Relaxed point defects in Ca2HfO4 (Pbam)

Each is one defect in a periodic cell, named by the atoms that it adds and removes. Nearby atoms may have rearranged, and its site needn't be the most stable one. Unless it was free, the lattice is the bulk crystal's, which may come from another functional.

V in place of one Hf atom (Ca24Hf11O48V, charge -3, atomic moments summing to 2.1 μB), loosely relaxed in r2SCAN:
84
Lattice="5.7093 0 9.7891 -5.7093 0 9.7891 5.7093 -9.8473 0" pbc="T T T"
V 5.709 -9.846 1.632
O 4.892 -7.881 1.631
Hf 2.854 -4.923 1.626
O 0.818 -1.964 1.631
Ca 3.273 -8.123 3.236
Ca 2.437 -1.721 3.236
O 4.155 -5.343 3.267
O 1.554 -4.501 3.267
O 7.061 -9.384 3.379
O -1.351 -0.461 3.379
Hf 5.71 -9.846 4.814
O 4.928 -7.939 4.915
O 2.084 -6.825 4.893
Hf 2.855 -4.922 4.892
O 3.625 -3.02 4.893
O 0.781 -1.906 4.915
Ca 3.236 -8.087 6.521
Ca 0.385 -6.687 6.529
Ca 6.094 -6.69 6.522
O 4.159 -5.357 6.525
O 1.55 -4.487 6.525
Ca -0.385 -3.155 6.522
Ca 5.325 -3.158 6.528
Ca 2.473 -1.757 6.521
O 7.011 -9.413 6.563
O -1.302 -0.431 6.563
Hf 5.709 -9.846 8.135
O 2.085 -6.819 8.144
O 3.624 -3.026 8.144
O 4.935 -7.942 8.16
O 7.793 -6.825 8.158
Hf 2.855 -4.922 8.157
O -2.083 -3.019 8.158
O 0.774 -1.902 8.16
O 1.352 -9.386 9.672
O 4.357 -0.459 9.672
O 6.999 -9.412 9.798
Ca 3.237 -8.078 9.787
Ca 8.983 -8.123 9.814
Ca 0.377 -6.757 9.812
Ca 6.101 -6.682 9.787
O 4.15 -5.357 9.788
O -1.548 -5.345 9.783
O 1.559 -4.487 9.789
O 7.257 -4.499 9.783
Ca -0.391 -3.162 9.787
Ca 5.332 -3.087 9.812
Ca 2.472 -1.766 9.786
Ca -3.273 -1.722 9.814
O -1.289 -0.433 9.798
Hf 5.71 -9.846 11.422
O 4.938 -7.944 11.419
O 2.096 -6.822 11.42
O 7.777 -6.819 11.42
Hf 2.855 -4.922 11.425
O -2.068 -3.026 11.42
O 3.613 -3.022 11.42
O 0.771 -1.9 11.419
O 7.002 -9.413 13.042
Ca 0.376 -6.756 13.028
Ca 5.333 -3.088 13.028
O -1.292 -0.432 13.042
Ca 3.239 -8.077 13.054
Ca 6.102 -6.684 13.052
O 4.157 -5.36 13.051
O 1.552 -4.485 13.052
Ca -0.392 -3.16 13.053
Ca 2.471 -1.767 13.054
Hf 5.709 -9.846 14.702
O 4.936 -7.942 14.681
O 2.085 -6.819 14.696
Hf 2.855 -4.922 14.673
O 3.624 -3.026 14.695
O 0.774 -1.902 14.681
O 7.009 -9.412 16.276
Ca 3.236 -8.088 16.319
O 4.153 -5.355 16.315
O 1.556 -4.489 16.315
Ca 2.473 -1.756 16.319
O -1.3 -0.432 16.276
O 4.929 -7.939 17.924
O 0.78 -1.906 17.924
Hf 5.709 -9.846 18.028
Hf 2.855 -4.922 17.956

V in place of one Hf atom (Ca24Hf11O48V, charge -2, atomic moments summing to 2.7 μB), relaxed in r2SCAN:
84
Lattice="5.7093 0 9.7891 -5.7093 0 9.7891 5.7093 -9.8473 0" pbc="T T T"
O 4.887 -7.882 1.631
Hf 2.854 -4.923 1.629
O 0.823 -1.964 1.631
V 0 0.001 1.631
Ca 3.272 -8.127 3.237
Ca 2.438 -1.717 3.237
O 4.15 -5.338 3.269
O 1.558 -4.506 3.27
O 7.056 -9.381 3.384
O -1.345 -0.464 3.383
Hf 5.709 -9.846 4.82
O 4.926 -7.937 4.913
O 2.083 -6.822 4.893
Hf 2.854 -4.923 4.889
O 3.626 -3.023 4.893
O 0.784 -1.908 4.914
Ca 3.237 -8.091 6.522
Ca 0.388 -6.708 6.529
Ca 6.098 -6.708 6.522
O 4.153 -5.35 6.526
O 1.556 -4.495 6.527
Ca -0.389 -3.136 6.521
Ca 5.322 -3.137 6.528
Ca 2.472 -1.753 6.522
O 7.012 -9.409 6.568
O -1.303 -0.434 6.569
Hf 5.709 -9.846 8.132
O 2.086 -6.815 8.144
O 3.624 -3.029 8.144
O 4.933 -7.94 8.161
O 7.793 -6.822 8.157
Hf 2.855 -4.922 8.16
O -2.083 -3.023 8.157
O 0.776 -1.905 8.161
O 1.345 -9.381 9.668
O 4.363 -0.463 9.667
O 6.997 -9.413 9.799
Ca 3.236 -8.082 9.785
Ca 8.981 -8.127 9.814
Ca 0.381 -6.778 9.814
Ca 6.105 -6.7 9.788
O 4.146 -5.353 9.788
O -1.556 -5.338 9.781
O 1.564 -4.491 9.788
O 7.266 -4.505 9.781
Ca -0.396 -3.145 9.788
Ca 5.328 -3.068 9.814
Ca 2.473 -1.763 9.785
Ca -3.272 -1.718 9.814
O -1.288 -0.432 9.799
Hf 5.709 -9.846 11.42
O 4.935 -7.942 11.42
O 2.098 -6.82 11.42
O 7.776 -6.815 11.42
Hf 2.855 -4.922 11.421
O -2.066 -3.03 11.42
O 3.611 -3.024 11.42
O 0.774 -1.902 11.42
O 6.997 -9.413 13.04
Ca 0.381 -6.776 13.026
Ca 5.328 -3.067 13.027
O -1.288 -0.432 13.04
Ca 3.237 -8.08 13.055
Ca 6.106 -6.7 13.052
O 4.147 -5.354 13.051
O 1.561 -4.491 13.051
Ca -0.396 -3.144 13.052
Ca 2.474 -1.763 13.055
Hf 5.709 -9.846 14.707
O 4.934 -7.939 14.679
O 2.086 -6.815 14.696
Hf 2.855 -4.922 14.678
O 3.623 -3.029 14.696
O 0.776 -1.905 14.679
O 7.011 -9.41 16.271
Ca 3.237 -8.092 16.318
O 4.152 -5.349 16.313
O 1.558 -4.495 16.313
Ca 2.473 -1.753 16.318
O -1.302 -0.435 16.271
O 4.926 -7.937 17.926
O 0.783 -1.907 17.926
Hf 5.709 -9.846 18.02
Hf 2.855 -4.922 17.953

V in place of one Hf atom (Ca64Hf31O128V, charge +1), relaxed in r2SCAN:
224
Lattice="11.4187 -9.8473 0 11.4187 9.8473 0 0 -9.8473 13.0522" pbc="T T T"
O 9.864 -5.386 0.015
O 15.554 -5.375 0.002
O 7.273 -4.503 0.004
Ca 5.333 -3.159 -0.001
Ca 11.037 -3.145 0.002
Ca 16.748 -3.148 -0.001
Ca 2.485 -1.787 0.003
Ca 8.179 -1.778 0.002
Ca 19.601 -1.762 0.01
O 4.385 -0.408 0
O 15.833 -0.435 -0.001
O 21.583 -0.448 0.029
O 6.988 0.436 0.004
O 18.417 0.432 0.001
Ca 20.365 1.728 0.009
Ca 3.272 1.823 0.009
Ca 14.65 1.782 0.001
Ca 17.516 3.138 0.002
Ca 11.787 3.161 0.001
O 15.561 4.495 0.004
O 12.978 5.413 0.015
Ca 11.006 6.75 0.004
O 1.232 0.462 0.199
V 11.602 -9.764 1.63
O 10.707 -8.154 1.632
O 7.817 -6.849 1.631
O 13.477 -6.815 1.632
Hf 8.564 -4.93 1.631
Hf 14.267 -4.913 1.632
O 3.613 -3.005 1.632
O 9.342 -3.034 1.631
O 15.054 -3.027 1.632
O 6.474 -1.896 1.632
O 12.201 -1.893 1.632
O 17.906 -1.896 1.632
O 0.681 -1.697 1.631
Hf 5.702 0.005 1.632
Hf 11.418 0.004 1.631
Hf 17.117 -0.004 1.632
O 4.935 1.912 1.632
O 10.632 1.899 1.631
O 16.345 1.898 1.631
O 7.787 3.027 1.632
O 13.479 3.042 1.632
Hf 8.566 4.925 1.632
Hf 14.272 4.924 1.631
O 9.339 6.822 1.632
O 12.649 -9.386 3.064
O 10.162 -10.296 3.237
O 9.864 -5.385 3.247
O 12.978 5.414 3.247
Ca 8.947 -8.119 3.254
Ca 14.691 -8.026 3.255
Ca 6.097 -6.71 3.261
Ca 11.809 -6.693 3.267
Ca 17.523 -6.689 3.266
O 4.142 -5.352 3.259
O 15.554 -5.375 3.261
O 7.273 -4.503 3.259
O 12.975 -4.492 3.266
O 18.691 -4.487 3.265
Ca 5.333 -3.159 3.263
Ca 11.037 -3.145 3.261
Ca 16.748 -3.148 3.264
Ca 2.485 -1.787 3.26
Ca 8.179 -1.778 3.261
Ca 13.89 -1.771 3.265
Ca 19.601 -1.762 3.254
O 4.385 -0.409 3.264
O 10.124 -0.437 3.264
O 15.833 -0.435 3.264
O 6.988 0.436 3.259
O 12.706 0.44 3.265
O 18.417 0.432 3.262
Ca 8.942 1.771 3.264
Ca 14.65 1.782 3.262
Ca 11.787 3.161 3.262
O 9.856 4.503 3.266
Ca 11.006 6.751 3.259
O 12.222 -11.713 4.862
Hf 11.326 -9.879 4.897
O 10.643 -7.957 4.865
O 16.347 -7.942 4.896
O 7.789 -6.834 4.886
O 13.485 -6.834 4.879
O 19.204 -6.814 4.898
Hf 2.848 -4.913 4.891
Hf 8.568 -4.936 4.891
Hf 14.27 -4.923 4.898
Hf 19.984 -4.919 4.895
O 3.635 -3.016 4.886
O 9.346 -3.038 4.888
O 15.052 -3.033 4.893
O 20.77 -3.015 4.896
O 6.483 -1.894 4.887
O 12.201 -1.893 4.898
O 17.908 -1.896 4.894
Hf 5.703 0.005 4.897
Hf 11.413 0.001 4.891
Hf 17.123 -0.001 4.896
O 10.633 1.897 4.897
O 16.343 1.898 4.891
O 13.481 3.043 4.885
Ca 11.038 -13.001 6.526
Ca 8.166 -11.636 6.53
Ca 13.89 -11.611 6.522
O 10.114 -10.288 6.495
O 15.831 -10.277 6.525
O 6.999 -9.411 6.527
O 12.691 -9.405 6.498
Ca 8.935 -8.058 6.526
Ca 14.652 -8.071 6.53
Ca 6.086 -6.697 6.522
Ca 11.801 -6.712 6.523
Ca 17.507 -6.696 6.529
O 4.138 -5.355 6.517
O 9.853 -5.373 6.521
O 15.557 -5.362 6.528
O 21.274 -5.355 6.528
O 1.56 -4.478 6.52
O 7.276 -4.491 6.516
O 12.977 -4.494 6.525
O 18.693 -4.478 6.529
Ca 5.325 -3.148 6.524
Ca 11.036 -3.148 6.525
Ca 16.741 -3.147 6.528
Ca 8.181 -1.778 6.52
Ca 13.892 -1.776 6.528
O 10.13 -0.437 6.536
O 15.834 -0.436 6.526
O 6.995 0.438 6.521
O 12.706 0.442 6.536
Ca 8.942 1.775 6.529
Ca 14.653 1.784 6.522
Ca 11.794 3.151 6.526
O 12.198 -11.738 8.147
O 10.63 -7.955 8.148
O 9.348 -12.874 8.159
O 6.486 -11.743 8.164
Hf 5.706 -9.844 8.157
Hf 11.434 -9.838 8.162
Hf 17.125 -9.844 8.159
O 4.924 -7.948 8.154
O 16.343 -7.948 8.162
O 2.066 -6.819 8.155
O 7.778 -6.818 8.156
O 13.485 -6.819 8.161
O 19.197 -6.818 8.16
Hf 2.85 -4.922 8.155
Hf 8.563 -4.923 8.156
Hf 14.269 -4.922 8.16
Hf 19.982 -4.923 8.159
O 3.632 -3.027 8.155
O 9.348 -3.027 8.156
O 15.05 -3.026 8.16
O 6.486 -1.896 8.151
O 12.198 -1.891 8.168
Hf 11.434 0.009 8.153
O 10.63 1.892 8.167
Ca 11.801 -16.559 9.793
O 9.853 -15.22 9.794
O 12.977 -14.341 9.791
Ca 11.036 -12.995 9.79
Ca 8.181 -11.625 9.795
Ca 13.892 -11.623 9.787
O 4.412 -10.276 9.79
O 10.13 -10.284 9.779
O 15.834 -10.284 9.79
O 6.994 -9.409 9.794
O 12.706 -9.405 9.779
O 18.418 -9.411 9.788
Ca 3.233 -8.071 9.786
Ca 8.942 -8.072 9.786
Ca 14.653 -8.063 9.794
Ca 20.353 -8.057 9.79
Ca 6.089 -6.696 9.787
Ca 11.794 -6.697 9.789
Ca 17.505 -6.697 9.794
O 4.138 -5.363 9.788
O 9.856 -5.355 9.787
O 15.557 -5.355 9.797
O 7.274 -4.478 9.786
O 12.979 -4.477 9.795
O 18.694 -4.49 9.8
Ca 11.038 -3.154 9.789
Ca 5.323 -3.147 9.787
Ca 16.744 -3.147 9.791
Ca 8.165 -1.789 9.785
Ca 13.89 -1.764 9.794
O 10.113 -0.441 9.821
O 12.691 0.442 9.817
O 13.485 -16.681 11.437
Hf 8.568 -14.783 11.424
Hf 14.269 -14.771 11.418
O 9.346 -12.885 11.427
O 15.052 -12.881 11.422
O 6.483 -11.741 11.428
O 12.201 -11.74 11.417
O 17.908 -11.743 11.422
Hf 5.703 -9.842 11.418
Hf 11.413 -9.847 11.424
Hf 17.123 -9.849 11.419
O 10.633 -7.95 11.418
O 4.928 -7.942 11.42
O 16.344 -7.949 11.424
O 7.786 -6.814 11.418
O 13.481 -6.804 11.43
O 19.208 -6.834 11.429
Hf 8.565 -4.919 11.42
Hf 14.267 -4.913 11.424
O 9.351 -3.015 11.42
O 15.054 -3.015 11.429
Hf 11.327 -0.032 11.417
O 10.644 -17.804 11.45
O 12.222 -1.866 11.453
Ca 11.81 -16.54 13.049
O 12.706 -9.408 13.05
O 9.856 -5.344 13.05
O 12.975 -14.339 13.05
Ca 13.89 -11.619 13.051
O 10.124 -10.285 13.051
Ca 8.942 -8.076 13.051
Ca 6.105 -6.689 13.051
O 7.272 -4.487 13.051

V in place of one Hf atom (Ca64Hf31O128V, charge -1, atomic moments summing to 1.9 μB), relaxed in r2SCAN:
224
Lattice="11.4187 -9.8473 0 11.4187 9.8473 0 0 -9.8473 13.0522" pbc="T T T"
Ca 11.804 -6.764 0.019
O 9.866 -5.369 0.002
O 15.571 -5.352 -0.001
O 7.278 -4.493 0.001
O 12.988 -4.485 0.003
Ca 11.042 -3.159 -0.001
Ca 5.32 -3.143 0.002
Ca 16.745 -3.149 -0.001
Ca 8.187 -1.785 -0.001
Ca 13.889 -1.776 0
Ca 19.599 -1.77 0
Ca 2.446 -1.736 0.021
O 4.426 -0.438 0.004
O 10.127 -0.437 0.001
O 12.709 0.437 0
O 18.402 0.439 0.002
Ca 20.387 1.723 0.014
Ca 3.228 1.761 0.007
Ca 8.947 1.775 -0.001
Ca 14.649 1.786 0.001
Ca 6.089 3.148 -0.001
Ca 17.517 3.142 0.001
Ca 11.795 3.161 0.001
O 9.848 4.485 0.001
O 15.559 4.493 0.002
O 12.971 5.374 0.004
Ca 11.026 6.771 0.016
V 11.418 -9.847 1.632
O 10.653 -8.015 1.629
O 7.789 -6.832 1.63
O 13.512 -6.816 1.632
Hf 8.574 -4.939 1.63
Hf 14.274 -4.922 1.632
O 3.63 -3.015 1.633
O 9.351 -3.036 1.631
O 15.058 -3.022 1.632
O 20.744 -3.031 1.631
O 6.498 -1.899 1.631
O 12.2 -1.898 1.632
O 17.902 -1.894 1.633
O 0.766 -1.832 1.634
Hf 5.719 0 1.632
Hf 11.419 0 1.632
Hf 17.118 0 1.631
O 4.935 1.894 1.63
O 10.637 1.898 1.631
O 16.34 1.899 1.632
O 7.78 3.022 1.631
O 13.486 3.037 1.632
Hf 8.563 4.922 1.631
Hf 14.263 4.94 1.632
Ca 8.973 -8.111 3.242
Ca 11.812 -6.77 3.247
Ca 2.45 -1.723 3.249
Ca 11.033 6.764 3.244
O 10.14 -10.3 3.265
O 12.746 -9.386 3.322
Ca 14.657 -8.077 3.263
Ca 6.099 -6.704 3.261
Ca 17.511 -6.698 3.264
O 4.141 -5.354 3.262
O 9.866 -5.374 3.259
O 15.571 -5.353 3.266
O 7.278 -4.492 3.261
O 12.989 -4.485 3.262
O 18.685 -4.495 3.264
Ca 11.043 -3.16 3.262
Ca 5.32 -3.142 3.262
Ca 16.748 -3.147 3.264
Ca 8.188 -1.786 3.262
Ca 13.89 -1.774 3.264
Ca 19.609 -1.761 3.256
O 4.435 -0.439 3.261
O 10.128 -0.436 3.263
O 15.83 -0.433 3.266
O 7.01 0.434 3.264
O 12.71 0.437 3.262
O 18.412 0.438 3.26
Ca 8.948 1.776 3.263
Ca 14.65 1.786 3.264
Ca 11.796 3.159 3.263
O 9.849 4.485 3.26
O 12.971 5.369 3.26
Hf 11.434 -9.843 4.82
O 12.204 -11.748 4.902
O 10.631 -7.951 4.899
O 16.352 -7.953 4.896
O 7.785 -6.829 4.89
O 13.499 -6.814 4.9
O 19.201 -6.822 4.896
Hf 2.846 -4.908 4.891
Hf 8.573 -4.939 4.889
Hf 14.272 -4.921 4.893
Hf 19.985 -4.922 4.891
O 3.635 -3.018 4.892
O 9.35 -3.036 4.891
O 15.057 -3.022 4.896
O 20.759 -3.026 4.892
O 6.497 -1.898 4.894
O 12.201 -1.898 4.892
O 17.91 -1.893 4.893
Hf 5.716 -0.001 4.894
Hf 11.419 0 4.906
Hf 17.126 0.001 4.893
O 10.638 1.899 4.893
O 16.343 1.899 4.893
O 13.489 3.036 4.893
Ca 11.036 -12.986 6.519
Ca 8.188 -11.618 6.524
Ca 13.888 -11.613 6.523
O 10.123 -10.286 6.537
O 15.843 -10.286 6.524
O 6.996 -9.409 6.525
O 12.715 -9.409 6.54
Ca 8.951 -8.084 6.519
Ca 14.65 -8.076 6.524
Ca 6.093 -6.7 6.523
Ca 11.801 -6.707 6.521
Ca 17.51 -6.698 6.526
O 4.144 -5.355 6.523
O 9.858 -5.363 6.527
O 15.568 -5.354 6.529
O 21.273 -5.361 6.524
O 1.561 -4.485 6.529
O 7.275 -4.493 6.521
O 12.984 -4.482 6.527
O 18.69 -4.489 6.527
Ca 5.328 -3.147 6.524
Ca 11.038 -3.145 6.528
Ca 16.747 -3.146 6.526
Ca 8.187 -1.78 6.526
Ca 13.889 -1.772 6.528
O 10.127 -0.438 6.522
O 15.836 -0.436 6.527
O 7.004 0.436 6.529
O 12.713 0.439 6.521
Ca 8.949 1.773 6.527
Ca 14.652 1.78 6.525
Ca 11.8 3.148 6.528
Hf 11.416 -9.849 8.128
O 9.344 -12.877 8.158
O 6.493 -11.743 8.158
O 12.201 -11.748 8.16
Hf 5.709 -9.847 8.158
Hf 17.128 -9.847 8.158
O 4.926 -7.951 8.158
O 16.344 -7.951 8.157
O 10.636 -7.948 8.159
O 2.075 -6.817 8.157
O 7.78 -6.825 8.155
O 13.493 -6.815 8.158
O 19.199 -6.823 8.158
Hf 2.854 -4.921 8.158
Hf 8.564 -4.928 8.156
Hf 14.273 -4.919 8.159
Hf 19.983 -4.926 8.158
O 3.638 -3.024 8.157
O 9.344 -3.032 8.157
O 15.057 -3.022 8.16
O 6.493 -1.896 8.158
O 12.201 -1.899 8.156
Hf 11.422 0.002 8.188
O 10.636 1.901 8.155
Ca 11.802 -16.556 9.796
O 9.857 -15.21 9.786
O 12.983 -14.334 9.791
Ca 11.037 -12.995 9.787
Ca 8.185 -11.627 9.79
Ca 13.888 -11.62 9.788
O 4.423 -10.285 9.79
O 10.124 -10.286 9.794
O 15.833 -10.282 9.786
O 7.001 -9.411 9.788
O 12.711 -9.408 9.793
O 18.413 -9.409 9.791
Ca 3.231 -8.076 9.791
Ca 8.948 -8.075 9.787
Ca 14.65 -8.067 9.789
Ca 20.368 -8.082 9.792
Ca 6.091 -6.701 9.789
Ca 11.8 -6.702 9.788
Ca 17.51 -6.7 9.792
O 4.147 -5.358 9.788
O 9.853 -5.365 9.788
O 15.562 -5.354 9.794
O 7.27 -4.493 9.786
O 12.979 -4.484 9.788
O 18.693 -4.492 9.792
Ca 5.327 -3.149 9.789
Ca 11.036 -3.14 9.794
Ca 16.745 -3.147 9.792
Ca 8.187 -1.771 9.792
Ca 13.886 -1.763 9.796
O 10.122 -0.438 9.775
O 12.714 0.439 9.778
O 13.497 -16.668 11.424
Hf 8.572 -14.786 11.424
Hf 14.271 -14.773 11.425
O 9.348 -12.883 11.422
O 15.054 -12.873 11.42
O 6.494 -11.746 11.422
O 12.2 -11.746 11.422
O 17.904 -11.742 11.419
Hf 5.712 -9.848 11.422
Hf 11.418 -9.847 11.409
Hf 17.122 -9.846 11.421
O 4.927 -7.954 11.422
O 10.637 -7.949 11.423
O 16.34 -7.949 11.421
O 22.052 -7.946 11.414
O 7.781 -6.825 11.419
O 13.488 -6.811 11.424
O 19.202 -6.829 11.423
Hf 8.565 -4.926 11.422
Hf 14.264 -4.908 11.426
O 9.338 -3.033 11.415
O 15.053 -3.018 11.426
O 12.206 -1.896 11.416
Hf 11.403 -0.004 11.495
O 21.51 -10.309 12.993
O 1.279 -9.394 13.05
O 7.008 -9.414 13.049
O 7.266 -4.494 13.049
O 15.827 -10.281 13.051

V in place of one Hf atom (Ca64Hf31O128V, atomic moments summing to 1 μB), loosely relaxed in r2SCAN:
224
Lattice="11.4187 -9.8473 0 11.4187 9.8473 0 0 -9.8473 13.0522" pbc="T T T"
Ca 11.822 -6.747 0.004
O 9.867 -5.391 0.014
O 15.567 -5.358 0
O 7.276 -4.499 0.003
O 12.984 -4.493 -0.001
Ca 11.045 -3.157 0.001
Ca 5.321 -3.141 0.001
Ca 8.187 -1.784 -0.001
Ca 13.893 -1.773 -0.001
Ca 19.601 -1.769 0.008
Ca 2.463 -1.734 0.008
O 21.566 -0.453 0.038
O 4.418 -0.432 0
O 15.836 -0.434 0
O 7.002 0.434 0
O 18.42 0.432 0
O 1.27 0.453 0.038
Ca 20.374 1.734 0.007
Ca 3.236 1.769 0.008
Ca 14.65 1.784 0
Ca 6.089 3.148 -0.001
Ca 17.516 3.142 0.001
Ca 11.792 3.157 0.001
O 9.854 4.493 -0.001
O 15.561 4.499 0.003
O 7.271 5.358 0
O 12.97 5.391 0.015
Ca 11.015 6.746 0.004
V 11.418 -9.847 1.632
O 10.71 -8.123 1.631
O 7.811 -6.846 1.631
O 13.498 -6.815 1.632
Hf 8.569 -4.933 1.631
Hf 14.274 -4.92 1.632
O 3.607 -3.001 1.632
O 9.352 -3.039 1.631
O 15.056 -3.023 1.632
O 6.491 -1.899 1.632
O 12.203 -1.897 1.632
O 17.907 -1.897 1.632
O 0.709 -1.724 1.632
Hf 5.714 0.002 1.631
Hf 11.419 0 1.632
Hf 17.123 -0.002 1.632
O 4.93 1.896 1.631
O 10.634 1.897 1.632
O 16.346 1.899 1.632
O 7.781 3.023 1.632
O 13.485 3.039 1.632
Hf 8.563 4.92 1.631
Hf 14.269 4.933 1.632
O 9.339 6.815 1.632
O 10.149 -10.301 3.225
O 12.69 -9.394 3.225
O 9.867 -5.391 3.248
O 12.97 5.391 3.249
Ca 8.956 -8.113 3.255
Ca 14.655 -8.078 3.255
Ca 6.097 -6.706 3.263
Ca 11.822 -6.746 3.259
Ca 17.508 -6.699 3.264
O 15.567 -5.358 3.263
O 4.142 -5.348 3.26
O 7.276 -4.499 3.26
O 12.983 -4.493 3.264
O 18.689 -4.489 3.263
Ca 11.045 -3.157 3.262
Ca 5.321 -3.142 3.263
Ca 16.748 -3.148 3.264
Ca 8.187 -1.784 3.263
Ca 13.893 -1.773 3.264
Ca 19.602 -1.769 3.255
Ca 2.463 -1.734 3.256
O 4.418 -0.432 3.263
O 10.127 -0.438 3.265
O 15.836 -0.434 3.263
O 7.002 0.434 3.263
O 12.71 0.438 3.265
O 18.42 0.432 3.263
Ca 8.944 1.773 3.264
Ca 14.65 1.784 3.263
Ca 11.792 3.157 3.263
O 9.854 4.493 3.264
Ca 11.015 6.747 3.259
Hf 11.419 -9.847 4.839
O 12.208 -11.741 4.883
O 10.63 -7.954 4.882
O 16.345 -7.952 4.895
O 7.787 -6.835 4.887
O 13.493 -6.826 4.891
O 19.201 -6.819 4.895
Hf 2.845 -4.906 4.89
Hf 8.574 -4.941 4.889
Hf 14.273 -4.925 4.894
Hf 19.983 -4.923 4.894
O 3.631 -3.013 4.888
O 9.352 -3.042 4.888
O 15.055 -3.028 4.895
O 20.764 -3.022 4.891
O 6.493 -1.897 4.892
O 12.203 -1.896 4.896
O 17.911 -1.896 4.895
Hf 5.712 0.001 4.897
Hf 11.419 0 4.901
Hf 17.126 -0.001 4.897
O 10.635 1.896 4.896
O 16.344 1.897 4.892
O 13.486 3.042 4.889
Ca 11.037 -12.988 6.522
Ca 8.185 -11.62 6.527
Ca 13.891 -11.616 6.523
O 10.128 -10.285 6.513
O 15.839 -10.283 6.526
O 6.998 -9.411 6.526
O 12.709 -9.41 6.513
Ca 8.947 -8.078 6.523
Ca 14.653 -8.074 6.527
Ca 6.091 -6.701 6.523
Ca 11.801 -6.707 6.521
Ca 17.509 -6.699 6.527
O 4.141 -5.353 6.517
O 9.857 -5.367 6.525
O 15.564 -5.361 6.528
O 21.273 -5.359 6.525
O 1.562 -4.481 6.526
O 7.278 -4.494 6.517
O 12.983 -4.489 6.526
O 18.692 -4.487 6.528
Ca 5.328 -3.147 6.523
Ca 11.04 -3.148 6.528
Ca 16.747 -3.148 6.527
Ca 8.186 -1.781 6.524
Ca 13.891 -1.774 6.53
O 10.127 -0.439 6.531
O 15.837 -0.437 6.526
O 7.001 0.437 6.526
O 12.71 0.439 6.531
Ca 8.947 1.774 6.529
Ca 14.652 1.781 6.524
Ca 11.798 3.148 6.528
Hf 11.419 -9.847 8.14
O 9.347 -12.877 8.158
O 6.493 -11.744 8.159
O 12.202 -11.743 8.152
Hf 5.709 -9.847 8.158
Hf 17.128 -9.847 8.158
O 4.926 -7.95 8.156
O 10.635 -7.951 8.152
O 16.345 -7.95 8.159
O 2.071 -6.818 8.157
O 7.781 -6.821 8.156
O 13.49 -6.818 8.159
O 19.2 -6.821 8.159
Hf 2.853 -4.922 8.157
Hf 8.565 -4.926 8.156
Hf 14.272 -4.922 8.159
Hf 19.984 -4.926 8.158
O 3.637 -3.026 8.156
O 9.347 -3.03 8.156
O 15.056 -3.026 8.16
O 6.493 -1.897 8.156
O 12.202 -1.896 8.163
Hf 11.419 0 8.175
O 10.635 1.896 8.163
Ca 11.801 -16.554 9.794
O 9.857 -15.214 9.79
O 12.983 -14.336 9.79
Ca 11.04 -12.995 9.787
Ca 8.186 -11.628 9.791
Ca 13.891 -11.622 9.786
O 4.42 -10.284 9.789
O 10.127 -10.286 9.784
O 15.836 -10.284 9.789
O 7.001 -9.41 9.789
O 12.71 -9.408 9.785
O 18.417 -9.411 9.789
Ca 3.234 -8.074 9.788
Ca 8.947 -8.073 9.785
Ca 14.652 -8.066 9.791
Ca 20.365 -8.078 9.792
Ca 6.091 -6.699 9.788
Ca 11.797 -6.699 9.788
Ca 17.51 -6.701 9.792
O 4.145 -5.361 9.788
O 9.854 -5.359 9.79
O 15.559 -5.353 9.798
O 7.273 -4.487 9.788
O 12.981 -4.481 9.79
O 18.697 -4.494 9.798
Ca 5.328 -3.148 9.788
Ca 11.037 -3.141 9.794
Ca 16.747 -3.147 9.792
Ca 8.185 -1.773 9.789
Ca 13.891 -1.769 9.792
O 10.128 -0.438 9.802
O 12.709 0.437 9.802
O 13.492 -16.673 11.424
Hf 8.574 -14.788 11.425
Hf 14.273 -14.772 11.422
O 9.352 -12.889 11.426
O 15.055 -12.875 11.42
O 6.493 -11.744 11.423
O 12.203 -11.744 11.42
O 17.911 -11.743 11.421
Hf 5.712 -9.846 11.419
Hf 11.419 -9.847 11.414
Hf 17.125 -9.849 11.418
O 4.926 -7.952 11.42
O 10.635 -7.951 11.419
O 16.344 -7.95 11.423
O 22.048 -7.954 11.432
O 7.782 -6.82 11.42
O 13.486 -6.805 11.427
O 19.206 -6.835 11.427
Hf 8.564 -4.923 11.421
Hf 14.264 -4.906 11.426
O 9.345 -3.022 11.424
O 15.05 -3.013 11.428
O 12.208 -1.894 11.433
Hf 11.418 0 11.477
Ca 16.748 -12.996 13.051
O 10.127 -10.285 13.05
O 12.71 -9.409 13.051
Ca 8.945 -8.074 13.051
